Relaxed surfaces of BaCdI4 (C2/c)

Miller indices refer to the conventional cell with roughly a = 14.5 Å, b = 8.2 Å, c = 8.2 Å, beta = 105.2°. A slab's termination, or an adsorbate's site, needn't be the most stable one. Unless it was free, the lattice is the bulk crystal's, which may come from another functional.

A (100) slab (4 Ba, 4 Cd and 16 I atoms), relaxed in r2SCAN+rVV10:
24
Lattice="8.3163 0 0 0 8.2283 0 0 0 26.3939" pbc="T T F"
I 7.75 0.57 7.729
I 4.737 3.547 7.738
I 0.579 4.681 7.738
I 3.592 7.658 7.729
Ba 2.085 2.056 9.602
Cd 6.247 2.057 9.582
Cd 2.089 6.172 9.582
Ba 6.243 6.173 9.602
I 4.736 0.59 11.445
I 0.578 7.638 11.445
I 7.748 3.522 11.459
I 3.59 4.707 11.459
I 2.356 0.592 14.935
I 5.368 3.524 14.949
I 1.21 4.704 14.949
I 6.514 7.636 14.935
Cd 3.857 2.058 16.812
Ba 8.019 2.059 16.792
Ba 3.861 6.17 16.792
Cd 8.015 6.171 16.812
I 5.367 0.567 18.656
I 2.354 3.544 18.665
I 6.512 4.684 18.665
I 1.209 7.662 18.656

A (310) slab (6 Ba, 6 Cd and 24 I atoms), relaxed in r2SCAN+rVV10:
36
Lattice="8.3163 0 0 -1.7878 14.1579 0 0 0 30.5063" pbc="T T F"
I 0.142 4.268 7.935
I 3.417 7.333 9.038
I -0.628 8.591 9.722
Cd 2.015 4.986 9.847
Ba 6.178 5.444 10.133
I 3.858 2.989 10.394
I 4.702 11.178 11.224
I 0.554 12.179 11.843
Ba 2.057 8.891 12.011
Cd 6.23 9.003 12.095
I 0.649 5.584 12.277
I 4.701 6.801 12.977
I 5.382 0.595 13.363
I 1.21 1.622 13.947
Cd 2.057 12.545 14.19
Ba 6.231 12.534 14.22
I -0.542 9.264 14.424
I 3.56 10.318 15.003
I 6.544 4.217 15.504
I 2.33 5.271 16.082
Ba 3.873 2.001 16.287
Cd 8.047 1.99 16.316
I 0.577 12.913 16.559
I 4.722 13.94 17.143
I 5.403 7.733 17.53
I 1.139 8.951 18.229
Cd 3.874 5.532 18.411
Ba -0.269 5.644 18.495
I 1.234 2.356 18.663
I 5.402 3.357 19.282
I 6.246 11.545 20.113
Ba 3.926 9.091 20.374
Cd -0.227 9.548 20.659
I 2.416 5.944 20.784
I 6.687 7.202 21.468
I 1.646 10.267 22.571

A (201) slab (6 Ba, 6 Cd and 24 I atoms), relaxed in r2SCAN+rVV10:
36
Lattice="8.2283 0 0 -4.1142 12.2557 0 0 0 32.2888" pbc="T T F"
I 4.34 5.755 7.951
I -0.661 8.774 9.333
Cd -2.037 6.354 9.92
I 3.542 9.965 10.099
Ba 2.081 6.782 10.235
I -0.216 4.304 10.311
I 4.649 0.155 11.832
I 4.835 6.741 12.401
Ba -2.041 10.021 12.443
I 0.57 1.026 12.542
Cd 2.073 10.171 12.491
I 0.626 7.85 13.202
I 3.506 3.5 14.292
Cd 2.038 1.187 14.928
Ba 6.163 1.223 14.927
I 3.56 10.248 14.865
I -0.581 4.447 14.963
I -0.579 11.161 15.55
I 4.693 6.922 16.739
I 0.581 1.381 17.326
Ba 2.065 4.604 17.362
Cd 6.191 4.64 17.361
I 0.555 7.835 17.424
I 4.723 2.327 17.997
I 3.488 10.232 19.087
I -0.57 4.802 19.747
Cd 2.041 7.912 19.798
Ba -2.073 8.062 19.846
I -0.721 11.342 19.888
I 3.579 5.672 20.457
I 0.216 1.523 21.978
Ba 2.033 11.301 22.054
I 0.572 8.118 22.19
Cd -2.078 11.729 22.369
I 4.775 9.309 22.956
I 3.888 0.073 24.338

A (20-1) slab (4 Ba, 4 Cd and 16 I atoms), relaxed in r2SCAN+rVV10:
24
Lattice="8.2283 0 0 -4.1142 9.5253 0 0 0 29.5956" pbc="T T F"
I 0.256 8.5 7.894
I -0.148 0.904 9.801
I 3.482 5.861 9.888
Cd 2.125 8.358 9.93
Ba -1.997 7.993 10.352
I -0.528 4.893 10.924
I 0.78 8.514 12.448
I 4.655 2.903 13.078
Ba 2.1 5.313 13.22
Cd -1.989 5.19 13.313
I 4.764 7.581 13.474
I 0.514 2.099 13.929
I -0.514 5.552 15.667
I 3.464 0.069 16.122
Cd 1.989 2.461 16.282
Ba 6.129 2.338 16.376
I 3.573 4.748 16.518
I 3.334 8.662 17.148
I 0.528 2.758 18.672
Ba -2.117 9.184 19.244
I 4.747 1.79 19.708
Cd 1.99 8.818 19.665
I 0.148 6.747 19.795
I 3.858 8.677 21.701

A (110) slab (4 Ba, 4 Cd and 16 I atoms), relaxed in r2SCAN+rVV10:
24
Lattice="8.3163 0 0 -1.7878 8.0645 0 0 0 30.8046" pbc="T T F"
I -0.182 1.537 7.527
I 2.612 7.213 8.933
Cd 6.284 1.092 9.541
Ba 2.13 1.428 9.984
I 4.933 3.542 10.128
I 0.608 4.258 11.411
I 7.706 0.268 11.882
I 3.581 0.954 13.119
Ba 6.258 3.208 13.466
Cd 2.079 3.287 13.625
I 3.645 5.56 14.043
I -0.545 6.113 15.07
I 0.545 2.283 15.734
I 4.672 2.835 16.762
Cd 6.237 5.108 17.18
Ba 2.058 5.188 17.338
I 4.736 7.442 17.685
I 2.398 0.063 18.923
I -0.608 4.137 19.394
I 3.383 4.854 20.676
Ba 6.186 6.967 20.821
Cd 2.032 7.303 21.263
I 5.704 1.182 21.872
I 0.182 6.858 23.277

A (001) slab (4 Ba, 4 Cd and 16 I atoms), relaxed in r2SCAN+rVV10:
24
Lattice="8.2283 0 0 -4.1142 7.1629 0 0 0 31.7312" pbc="T T F"
I -0.247 1.001 7.466
I 0.17 5.524 8.464
Cd 6.152 0.196 9.382
Ba 2.045 0.472 9.885
I 4.857 2.518 10.427
I 3.44 6.202 11.573
I 0.596 2.949 11.872
I -0.598 6.586 12.872
Ba 6.169 1.559 13.72
Cd 2.028 1.592 13.872
I 3.552 3.71 14.843
I 0.545 0.179 15.767
I -0.545 3.972 15.965
I 4.676 0.441 16.888
Cd 6.2 2.559 17.859
Ba 2.059 2.592 18.012
I 4.712 4.728 18.859
I -0.596 1.202 19.86
I 0.674 5.113 20.158
I 3.372 1.633 21.305
Ba -2.045 3.679 21.846
Cd 2.077 3.955 22.349
I 3.944 5.79 23.267
I 0.247 3.15 24.265

A (010) slab (6 Ba, 6 Cd and 24 I atoms), relaxed in r2SCAN+rVV10:
36
Lattice="8.3163 0 0 -3.5755 13.8723 0 0 0 26.9712" pbc="T T F"
I 2.149 5.457 7.346
I -1.567 8.416 7.346
I -0.232 1.473 7.602
I 0.815 12.399 7.602
Cd 0.291 6.936 8.785
Cd 6.237 0 9.052
Ba 4.449 6.936 9.346
Ba 2.079 0 9.584
I -1.098 5.124 10.479
I 1.681 8.748 10.479
I 4.826 1.796 10.757
I 4.073 12.076 10.757
I 2.918 5.096 11.931
I 5.981 8.776 11.931
I 0.527 1.86 12.188
I 0.056 12.013 12.188
Ba 0.291 6.936 13.334
Cd 4.449 6.936 13.37
Cd 2.079 0 13.602
Ba 6.237 0 13.638
I 6.001 5.077 14.783
I 2.897 8.796 14.783
I 3.61 1.84 15.04
I -3.028 12.032 15.04
I 1.702 5.14 16.214
I -1.12 8.732 16.214
I 7.627 1.812 16.493
I 1.272 12.06 16.493
Ba 4.449 6.936 17.387
Ba 2.079 0 17.626
Cd 0.291 6.936 17.92
Cd 6.237 0 18.186
I 6.761 5.463 19.369
I 2.138 8.409 19.369
I 4.379 1.479 19.625
I 4.52 12.393 19.625

A (100) slab (6 Ba, 6 Cd and 24 I atoms), relaxed in r2SCAN+rVV10 with the first 12 atoms held:
36
Lattice="8.3163 0 0 0 8.2283 0 0 0 33.3301" pbc="T T F"
I 2.353 0.588 14.836
I 5.386 3.529 14.844
I 1.228 4.7 14.844
I 6.511 7.64 14.836
Cd 3.867 2.059 16.665
Ba 8.025 2.06 16.665
Ba 3.867 6.169 16.665
Cd 8.025 6.169 16.665
I 5.381 0.588 18.494
I 2.347 3.529 18.486
I 6.506 4.7 18.486
I 1.223 7.64 18.494
I 7.747 0.569 7.616
I 4.739 3.551 7.627
I 0.581 4.677 7.627
I 3.589 7.66 7.616
Ba 2.085 2.054 9.493
Cd 6.249 2.058 9.468
Cd 2.091 6.17 9.468
Ba 6.243 6.174 9.493
I 4.741 0.594 11.335
I 7.745 3.521 11.349
I 3.587 4.708 11.349
I 0.583 7.634 11.335
I 2.993 0.594 21.995
I 8.305 3.521 21.981
I 4.147 4.708 21.981
I 7.151 7.634 21.995
Ba 5.648 2.054 23.837
Ba 1.49 6.174 23.837
Cd 1.485 2.058 23.862
Cd 5.643 6.17 23.862
I 8.303 0.569 25.714
I 2.995 3.551 25.704
I 7.153 4.677 25.704
I 4.144 7.66 25.714
